Relaxed structures: GaAs/AlAs0.75P0.25 on In0.5625Ga0.4375P(001)

Each layer is strained to the substrate's lattice, and an alloy is one quasirandom cell.

A superlattice of the two layers (Al24As42Ga24P6), relaxed in r2SCAN:
96
Lattice="8.044 0 0 0 8.044 0 0 0 33.4655" pbc="T T T"
Ga 0.002 4.027 0.725
Ga 4.021 4.064 0.693
Ga 4.032 8.001 0.676
Ga 8.037 8.04 0.707
As 2.019 4.032 2.112
As 6.025 4.032 2.112
As 2.02 8.034 2.092
As 6.026 8.034 2.107
Ga 2.021 2.007 3.498
Ga 6.023 2.01 3.502
Ga 2.012 6.037 3.518
Ga 6.032 6.033 3.523
As 0.001 2.009 4.901
As 4.021 2.009 4.918
As 0.001 6.034 4.922
As 4.021 6.034 4.925
Ga 0 0.004 6.321
Ga 4.022 0.001 6.327
Ga 0.001 4.018 6.319
Ga 4.021 4.02 6.325
As 2.01 0.001 7.728
As 6.034 0.001 7.728
As 2.01 4.02 7.728
As 6.034 4.02 7.728
Ga 2.011 2.01 9.134
Ga 6.033 2.01 9.134
Ga 2.01 6.033 9.132
Ga 6.034 6.034 9.133
As 0.001 2.009 10.54
As 4.021 2.009 10.54
As 0.001 6.035 10.539
As 4.021 6.035 10.54
Ga 0.003 0 11.95
Ga -0.001 4.022 11.942
Ga 4.022 4.021 11.944
Ga 4.019 0.001 11.952
As 2.009 4.02 13.345
As 6.035 4.021 13.347
As 2.009 0.001 13.366
As 6.035 0.002 13.35
Ga 2.007 2.022 14.766
Ga 6.037 2.012 14.757
Ga 2.01 6.022 14.759
Ga 6.033 6.032 14.75
As 4.027 2.021 16.166
As 8.039 2.021 16.186
As 4.027 6.023 16.163
As 8.039 6.023 16.167
Al 4.02 -0.001 17.544
Al 4.061 4.023 17.583
Al 8.004 4.033 17.6
Al 0.002 8.033 17.562
P 6.024 4.032 18.947
As 6.024 8.035 18.946
As 2.019 4.032 18.964
As 2.02 8.034 18.967
Al 6.029 2.054 20.287
Al 5.99 5.992 20.326
Al 2.014 2.014 20.354
Al 2.057 6.03 20.392
As 4.046 2.017 21.725
As 8.019 2.017 21.72
P 4.048 6.026 21.725
As 8.021 6.027 21.718
Al 7.997 4.025 23.126
Al 4.069 4.063 23.093
Al 4.075 8.002 23.084
Al 7.991 8.041 23.116
As 2.018 4.029 24.46
P 6.025 4.029 24.466
As 2.018 8.038 24.46
P 6.025 8.037 24.465
Al 6.026 2.011 25.777
Al 6.033 6.033 25.786
Al 2.017 2.017 25.859
Al 2.011 6.027 25.869
As 4.048 2.019 27.228
As 8.018 2.019 27.23
As 4.048 6.026 27.229
As 8.018 6.026 27.23
Al 4.037 0.001 28.615
Al 4.075 4.022 28.648
Al 8.03 8.038 28.625
Al 7.99 4.029 28.658
As 2.018 4.031 30.005
P 6.025 4.032 30.029
As 2.018 8.035 30.011
As 6.027 8.036 30.038
Al 2.013 2.015 31.394
Al 6.031 2.057 31.372
Al 2.061 6.029 31.433
Al 5.986 5.989 31.411
As 4.028 2.019 32.781
As 8.039 2.021 32.779
P 4.029 6.023 32.781
As 8.04 6.024 32.772
